Relaxed crystal structures

Ni7Te4 (P-4m2), relaxed in r2SCAN:
{"group": "P-4m2", "cell": {"a": 3.815, "c": 11.852}, "sites": [["Ni", "1a", 0, 0, 0], ["Ni", "1b", 0.5, 0.5, 0], ["Ni", "1d", 0, 0, 0.5], ["Te", "2g", 0, 0.5, 0.1466], ["Ni", "2g", 0, 0.5, 0.3638], ["Te", "2g", 0, 0.5, 0.6367], ["Ni", "2g", 0, 0.5, 0.8549]]}

NiPd2Te2 (P-4m2), relaxed in r2SCAN:
{"group": "P-4m2", "cell": {"a": 3.972, "c": 6.107}, "sites": [["Ni", "1a", 0, 0, 0], ["Te", "2g", 0, 0.5, 0.26], ["Pd", "2g", 0, 0.5, 0.7149]]}

CuNiPd2Te2 (P-4m2), relaxed in r2SCAN:
{"group": "P-4m2", "cell": {"a": 4.036, "c": 6.36}, "sites": [["Ni", "1a", 0, 0, 0], ["Cu", "1b", 0.5, 0.5, 0], ["Te", "2g", 0, 0.5, 0.2789], ["Pd", "2g", 0, 0.5, 0.722]]}

CuNiRh2Te2 (P-4m2), relaxed in r2SCAN:
{"group": "P-4m2", "cell": {"a": 3.885, "c": 6.486}, "sites": [["Ni", "1a", 0, 0, 0], ["Cu", "1b", 0.5, 0.5, 0], ["Te", "2g", 0, 0.5, 0.2977], ["Rh", "2g", 0, 0.5, 0.7197]]}

Mg2PdPtTe2 (P-4m2), relaxed in r2SCAN:
{"group": "P-4m2", "cell": {"a": 4.497, "c": 6.36}, "sites": [["Pd", "1a", 0, 0, 0], ["Pt", "1c", 0.5, 0.5, 0.5], ["Te", "2g", 0, 0.5, 0.2473], ["Mg", "2g", 0, 0.5, 0.7442]]}

MgMnPd2Te2 (P-4m2), relaxed in r2SCAN:
{"group": "P-4m2", "cell": {"a": 4.486, "c": 6.324}, "sites": [["Mn", "1a", 0, 0, 0], ["Mg", "1c", 0.5, 0.5, 0.5], ["Te", "1b", 0.5, 0.5, 0], ["Te", "1d", 0, 0, 0.5], ["Pd", "2g", 0, 0.5, 0.2461]]}

MgMn3Rh4Te4 (P-4m2), relaxed in r2SCAN:
{"group": "P-4m2", "cell": {"a": 4.359, "c": 12.297}, "sites": [["Mg", "1a", 0, 0, 0], ["Mn", "1d", 0, 0, 0.5], ["Mn", "2f", 0.5, 0.5, 0.2508], ["Te", "1b", 0.5, 0.5, 0], ["Te", "1c", 0.5, 0.5, 0.5], ["Te", "2e", 0, 0, 0.2529], ["Rh", "2g", 0, 0.5, 0.1307], ["Rh", "2g", 0, 0.5, 0.6233]]}

Mn3CrRh4Te4 (P-4m2), relaxed in r2SCAN:
{"group": "P-4m2", "cell": {"a": 4.337, "c": 12.286}, "sites": [["Cr", "1a", 0, 0, 0], ["Mn", "1d", 0, 0, 0.5], ["Mn", "2f", 0.5, 0.5, 0.25], ["Te", "1b", 0.5, 0.5, 0], ["Te", "1c", 0.5, 0.5, 0.5], ["Te", "2e", 0, 0, 0.2496], ["Rh", "2g", 0, 0.5, 0.1226], ["Rh", "2g", 0, 0.5, 0.6252]]}

LiPd2ScTe2 (P-4m2), relaxed in r2SCAN:
{"group": "P-4m2", "cell": {"a": 4.516, "c": 6.227}, "sites": [["Sc", "1a", 0, 0, 0], ["Li", "1c", 0.5, 0.5, 0.5], ["Te", "1b", 0.5, 0.5, 0], ["Te", "1d", 0, 0, 0.5], ["Pd", "2g", 0, 0.5, 0.2379]]}
